Relaxed structures from a DFT study of Al(N(CH3)2)(CH3)2 adsorbed on Al-terminated γ-TiAl(110)

They can include metastable forms and reference structures, such as a clean host or a free molecule. Learned potentials proposed many of the starting structures, and made any amorphous part.

A slab (Al49C4H12NTi36), relaxed in rev-vdW-DF2 with the first 48 atoms held:
102
Lattice="12.1905 0 0 -4.0635 11.2331 0 0 0 25" pbc="T T F"
Al 0 1.404 6
Al 4.064 1.404 6
Al 8.127 1.404 6
Al 0 4.212 6
Al 4.064 4.212 6
Al 8.127 4.212 6
Al 0 7.021 6
Al 4.064 7.021 6
Al 8.127 7.021 6
Al 0 9.829 6
Al 4.064 9.829 6
Al 8.127 9.829 6
Ti 2.032 0 7.404
Ti 6.095 0 7.404
Ti 10.159 0 7.404
Ti 2.032 2.808 7.404
Ti 6.095 2.808 7.404
Ti 10.159 2.808 7.404
Ti -2.032 5.617 7.404
Ti 2.032 5.617 7.404
Ti 6.095 5.617 7.404
Ti -2.032 8.425 7.404
Ti 2.032 8.425 7.404
Ti 6.095 8.425 7.404
Al 0 1.404 8.808
Al 4.064 1.404 8.808
Al 8.127 1.404 8.808
Al 0 4.212 8.808
Al 4.064 4.212 8.808
Al 8.127 4.212 8.808
Al 0 7.021 8.808
Al 4.064 7.021 8.808
Al 8.127 7.021 8.808
Al 0 9.829 8.808
Al 4.064 9.829 8.808
Al 8.127 9.829 8.808
Ti 2.032 0 10.212
Ti 6.095 0 10.212
Ti 10.159 0 10.212
Ti 2.032 2.808 10.212
Ti 6.095 2.808 10.212
Ti 10.159 2.808 10.212
Ti -2.032 5.617 10.212
Ti 2.032 5.617 10.212
Ti 6.095 5.617 10.212
Ti -2.032 8.425 10.212
Ti 2.032 8.425 10.212
Ti 6.095 8.425 10.212
Al 0.002 1.401 11.629
Al 4.065 1.409 11.625
Al 8.128 1.404 11.632
Al -0.002 4.214 11.632
Al 4.069 4.213 11.624
Al 8.124 4.221 11.633
Al 0 7.008 11.63
Al 0 9.828 11.62
Al 4.066 9.829 11.626
Al 8.119 9.817 11.633
Al 4.07 7.028 11.657
Al 8.115 7.027 11.67
Ti 6.074 0.008 13.031
Ti 2.027 2.808 13.03
Ti 6.098 2.82 13.031
Ti 10.17 2.797 13.036
Ti 2.046 5.614 13.037
Ti -1.989 8.407 13.045
Ti 2.006 8.425 13.017
Ti -2.01 11.229 13.03
Ti 6.093 11.228 13.034
Ti 6.072 5.635 13.092
Ti 10.148 5.619 13.075
Ti 6.062 8.427 13.137
Al 4.061 1.407 14.347
Al 8.119 1.397 14.349
Al 4.065 4.183 14.336
Al 8.137 4.183 14.334
Al 4.011 9.86 14.323
Al 8.184 9.856 14.304
Al 0.017 1.397 14.351
Al 0.011 4.212 14.36
Al 0.03 7.011 14.385
Al 0.012 9.826 14.363
Al 8.211 6.99 14.565
Al 3.971 7.029 14.729
Al 6.236 8.496 15.839
N 7.677 7.239 16.468
H 6.405 5.538 16.56
C 3.537 6.925 16.708
H 2.747 6.162 16.805
H -3.109 8.799 16.827
H 3.125 7.879 17.075
C 7.178 6.037 17.164
H 7.999 5.315 17.338
C 8.695 7.891 17.317
H 4.706 10.002 17.339
H 4.36 6.631 17.378
H 9.551 7.213 17.488
C 5.681 9.502 17.455
H 6.42 10.29 17.678
H 6.747 6.305 18.145
H 8.268 8.174 18.294
H 5.609 8.848 18.34

A slab (Al49C4H12NTi36), relaxed in rev-vdW-DF2 with the first 48 atoms held:
102
Lattice="12.1905 0 0 -4.0635 11.2331 0 0 0 25" pbc="T T F"
Al 0 1.404 6
Al 4.064 1.404 6
Al 8.127 1.404 6
Al 0 4.212 6
Al 4.064 4.212 6
Al 8.127 4.212 6
Al 0 7.021 6
Al 4.064 7.021 6
Al 8.127 7.021 6
Al 0 9.829 6
Al 4.064 9.829 6
Al 8.127 9.829 6
Ti 2.032 0 7.404
Ti 6.095 0 7.404
Ti 10.159 0 7.404
Ti 2.032 2.808 7.404
Ti 6.095 2.808 7.404
Ti 10.159 2.808 7.404
Ti -2.032 5.617 7.404
Ti 2.032 5.617 7.404
Ti 6.095 5.617 7.404
Ti -2.032 8.425 7.404
Ti 2.032 8.425 7.404
Ti 6.095 8.425 7.404
Al 0 1.404 8.808
Al 4.064 1.404 8.808
Al 8.127 1.404 8.808
Al 0 4.212 8.808
Al 4.064 4.212 8.808
Al 8.127 4.212 8.808
Al 0 7.021 8.808
Al 4.064 7.021 8.808
Al 8.127 7.021 8.808
Al 0 9.829 8.808
Al 4.064 9.829 8.808
Al 8.127 9.829 8.808
Ti 2.032 0 10.212
Ti 6.095 0 10.212
Ti 10.159 0 10.212
Ti 2.032 2.808 10.212
Ti 6.095 2.808 10.212
Ti 10.159 2.808 10.212
Ti -2.032 5.617 10.212
Ti 2.032 5.617 10.212
Ti 6.095 5.617 10.212
Ti -2.032 8.425 10.212
Ti 2.032 8.425 10.212
Ti 6.095 8.425 10.212
Al -0.005 1.401 11.636
Al 4.056 1.4 11.641
Al 8.137 1.395 11.645
Al 0.003 4.22 11.618
Al 4.062 4.207 11.633
Al 8.125 4.2 11.635
Al 0 7.03 11.634
Al 4.065 7.028 11.632
Al 8.124 7.013 11.622
Al -0.008 9.83 11.642
Al 4.077 9.84 11.645
Al 8.12 9.832 11.644
Ti 2.015 2.811 13.05
Ti 10.17 2.806 13.043
Ti -2.029 5.61 13.024
Ti 2.047 5.628 13.03
Ti 6.079 5.607 13.035
Ti 6.104 8.423 13.038
Ti 6.079 -0.001 13.074
Ti 10.23 0.007 13.143
Ti 6.092 2.793 13.057
Ti -2.06 8.421 13.055
Ti 2.039 8.442 13.059
Ti -2.059 11.232 13.062
Al 0.012 4.259 14.314
Al 8.13 6.97 14.32
Al 4.032 1.401 14.38
Al 8.131 1.402 14.364
Al 4.054 4.207 14.359
Al 8.126 4.2 14.358
Al -0.005 7.03 14.35
Al 4.066 7.024 14.359
Al -0.034 9.826 14.38
Al 4.083 9.838 14.361
Al 0.064 1.476 14.504
Al 8.161 9.756 14.55
Al 10.623 0.192 16.084
H 6.126 8.558 16.529
N 7.783 9.89 16.499
H 0.748 2.147 16.626
C -0.284 1.775 16.752
H -2.582 10.931 16.839
H -0.937 2.655 16.864
H 7.654 7.847 17.112
C 7.041 8.77 17.104
H -2.562 9.216 17.31
C -3.184 10.13 17.29
H 8.63 1.24 17.399
H 4.396 10.711 17.388
C 9.195 0.295 17.459
H -0.248 1.254 17.727
H 6.762 9.005 18.146
H -3.427 10.404 18.333
H 9.643 0.252 18.468

A slab (Al49C4H12NTi36), relaxed in rev-vdW-DF2 with the first 48 atoms held:
102
Lattice="12.1905 0 0 -4.0635 11.2331 0 0 0 25" pbc="T T F"
Al 0 1.404 6
Al 4.064 1.404 6
Al 8.127 1.404 6
Al 0 4.212 6
Al 4.064 4.212 6
Al 8.127 4.212 6
Al 0 7.021 6
Al 4.064 7.021 6
Al 8.127 7.021 6
Al 0 9.829 6
Al 4.064 9.829 6
Al 8.127 9.829 6
Ti 2.032 0 7.404
Ti 6.095 0 7.404
Ti 10.159 0 7.404
Ti 2.032 2.808 7.404
Ti 6.095 2.808 7.404
Ti 10.159 2.808 7.404
Ti -2.032 5.617 7.404
Ti 2.032 5.617 7.404
Ti 6.095 5.617 7.404
Ti -2.032 8.425 7.404
Ti 2.032 8.425 7.404
Ti 6.095 8.425 7.404
Al 0 1.404 8.808
Al 4.064 1.404 8.808
Al 8.127 1.404 8.808
Al 0 4.212 8.808
Al 4.064 4.212 8.808
Al 8.127 4.212 8.808
Al 0 7.021 8.808
Al 4.064 7.021 8.808
Al 8.127 7.021 8.808
Al 0 9.829 8.808
Al 4.064 9.829 8.808
Al 8.127 9.829 8.808
Ti 2.032 0 10.212
Ti 6.095 0 10.212
Ti 10.159 0 10.212
Ti 2.032 2.808 10.212
Ti 6.095 2.808 10.212
Ti 10.159 2.808 10.212
Ti -2.032 5.617 10.212
Ti 2.032 5.617 10.212
Ti 6.095 5.617 10.212
Ti -2.032 8.425 10.212
Ti 2.032 8.425 10.212
Ti 6.095 8.425 10.212
Al 0 1.416 11.63
Al 0.002 4.211 11.632
Al 4.066 4.203 11.633
Al 8.121 4.211 11.624
Al -0.002 7.024 11.629
Al 4.063 7.021 11.632
Al 8.126 7.016 11.625
Al 0.008 9.841 11.633
Al 4.062 9.829 11.626
Al 8.127 9.83 11.62
Al 4.076 1.398 11.67
Al 8.121 1.396 11.658
Ti 1.99 0.017 13.044
Ti 10.185 -0.001 13.018
Ti 10.145 2.81 13.038
Ti -2.027 5.617 13.03
Ti 2.021 5.628 13.036
Ti 6.092 5.604 13.032
Ti -2.054 8.428 13.03
Ti 2.034 8.43 13.034
Ti 6.116 8.417 13.031
Ti 2.042 2.806 13.074
Ti 6.118 2.789 13.092
Ti 2.065 11.231 13.138
Al 4.053 4.241 14.334
Al 8.125 4.241 14.336
Al 4.072 7.027 14.349
Al 8.129 7.018 14.347
Al -0.057 9.802 14.304
Al 4.116 9.799 14.323
Al -0.03 1.414 14.385
Al -0.011 4.212 14.36
Al -0.017 7.027 14.351
Al 8.115 9.832 14.363
Al 3.977 1.435 14.565
Al 8.219 1.396 14.73
Al 1.889 11.163 15.84
N 4.509 1.186 16.468
H 5.776 2.889 16.562
C 8.654 1.506 16.707
H 9.466 2.247 16.796
H -0.956 10.854 16.827
H 9.037 0.546 17.089
C 5.005 2.387 17.165
C 3.492 0.531 17.317
H 4.183 3.107 17.342
H 3.405 9.637 17.334
H 7.838 1.834 17.37
H 2.634 1.206 17.486
C 2.445 10.163 17.459
H 1.689 9.397 17.703
H 5.439 2.119 18.145
H 3.919 0.25 18.295
H 2.547 10.826 18.335
